Relaxed crystal structures

Li2V3O7 (R3), relaxed in r2SCAN+U:
{"group": "R3", "cell": {"a": 7.544, "c": 7.342}, "sites": [["V", "9b", 0.218, -0.0301, 0.165], ["O", "3a", 0, 0, 0.0559], ["O", "9b", 0.2382, 0.1651, 0.3324], ["O", "9b", -0.2411, -0.2149, 0.6842], ["Li", "3a", 0, 0, 0.8054], ["Li", "3a", 0, 0, 0.4893]]}

Li2V3O7 (P1), relaxed in r2SCAN+U:
{"group": "P1", "cell": {"a": 4.842, "b": 5.184, "c": 5.286, "alpha": 90.02, "beta": 107.53, "gamma": 100.93}, "sites": [["V", "1a", 0.383, 0.917, 0.195], ["V", "1a", 0.235, 0.4147, 0.9562], ["V", "1a", 0.9683, 0.2526, 0.3984], ["O", "1a", 0.0614, 0.0737, 0.1044], ["O", "1a", 0.5948, 0.2751, 0.1424], ["O", "1a", 0.1873, 0.5681, 0.2611], ["O", "1a", 0.2971, 0.2259, 0.6352], ["O", "1a", 0.4533, 0.7476, 0.9199], ["O", "1a", 0.9028, 0.4225, 0.7066], ["O", "1a", 0.6998, 0.9339, 0.4733], ["Li", "1a", 0.5781, 0.5987, 0.6199], ["Li", "1a", 0.6571, 0.084, 0.8097]]}

Li2V3O7 (P1), relaxed in r2SCAN:
{"group": "P1", "cell": {"a": 4.846, "b": 5.152, "c": 5.279, "alpha": 90.28, "beta": 107.57, "gamma": 100.91}, "sites": [["V", "1a", 0.383, 0.917, 0.195], ["V", "1a", 0.2367, 0.4187, 0.96], ["V", "1a", 0.9686, 0.2523, 0.4018], ["O", "1a", 0.0625, 0.0731, 0.1093], ["O", "1a", 0.5957, 0.2776, 0.1486], ["O", "1a", 0.1883, 0.5694, 0.2666], ["O", "1a", 0.2971, 0.2274, 0.6423], ["O", "1a", 0.4571, 0.7493, 0.9207], ["O", "1a", 0.9041, 0.4249, 0.7121], ["O", "1a", 0.699, 0.934, 0.4751], ["Li", "1a", 0.575, 0.5972, 0.619], ["Li", "1a", 0.6585, 0.0859, 0.812]]}

V3O7 (P1), relaxed in r2SCAN+U:
{"group": "P1", "cell": {"a": 4.874, "b": 4.907, "c": 5.045, "alpha": 98.63, "beta": 97.45, "gamma": 99.4}, "sites": [["V", "1a", 0, 0, 0], ["V", "1a", 0.0877, 0.3269, 0.5207], ["V", "1a", 0.4683, 0.8492, 0.6351], ["O", "1a", 0.0647, 0.6235, 0.7202], ["O", "1a", 0.1821, 0.9347, 0.278], ["O", "1a", 0.2651, 0.1335, 0.7908], ["O", "1a", 0.4353, 0.5251, 0.445], ["O", "1a", 0.6442, 0.7961, 0.9431], ["O", "1a", 0.7445, 0.0681, 0.5655], ["O", "1a", 0.927, 0.3058, 0.1511]]}

Ca2V3O7 (P1), relaxed in r2SCAN+U:
{"group": "P1", "cell": {"a": 5.23, "b": 5.585, "c": 5.491, "alpha": 92.87, "beta": 104.49, "gamma": 102.91}, "sites": [["V", "1a", 0.36, 0.925, 0.205], ["V", "1a", 0.2588, 0.4103, 0.9799], ["V", "1a", 0.9813, 0.2559, 0.4106], ["O", "1a", 0.0724, 0.0904, 0.1069], ["O", "1a", 0.5769, 0.3039, 0.1716], ["O", "1a", 0.1884, 0.5658, 0.2706], ["O", "1a", 0.3066, 0.2404, 0.6448], ["O", "1a", 0.4413, 0.7351, 0.9407], ["O", "1a", 0.9469, 0.4181, 0.7439], ["O", "1a", 0.6989, 0.9644, 0.4552], ["Ca", "1a", 0.6029, 0.5704, 0.5497], ["Ca", "1a", 0.663, 0.0909, 0.8415]]}

Li2V3O7 (P1), relaxed in HSE06:
{"group": "P1", "cell": {"a": 4.838, "b": 5.185, "c": 5.288, "alpha": 89.45, "beta": 107.91, "gamma": 101.26}, "sites": [["V", "1a", 0.383, 0.917, 0.195], ["V", "1a", 0.2314, 0.4126, 0.958], ["V", "1a", 0.9694, 0.2527, 0.3994], ["O", "1a", 0.0614, 0.0744, 0.1069], ["O", "1a", 0.591, 0.2713, 0.1377], ["O", "1a", 0.183, 0.5661, 0.2567], ["O", "1a", 0.2929, 0.2252, 0.6329], ["O", "1a", 0.4489, 0.746, 0.9233], ["O", "1a", 0.903, 0.4207, 0.7043], ["O", "1a", 0.6959, 0.9345, 0.4734], ["Li", "1a", 0.5838, 0.6013, 0.6284], ["Li", "1a", 0.6542, 0.0841, 0.811]]}

Li2V3O7 (C2/m), relaxed in r2SCAN+U:
{"group": "C2/m", "cell": {"a": 9.068, "b": 3.971, "c": 6.723, "beta": 98.31}, "sites": [["Li", "4i", 0.1231, 0, 0.4482], ["V", "2a", 0, 0, 0], ["V", "4i", 0.284, 0, 0.8269], ["O", "2b", 0, 0.5, 0], ["O", "4i", 0.0729, 0, 0.7547], ["O", "4i", 0.2087, 0, 0.1217], ["O", "4i", 0.3355, 0, 0.6028]]}
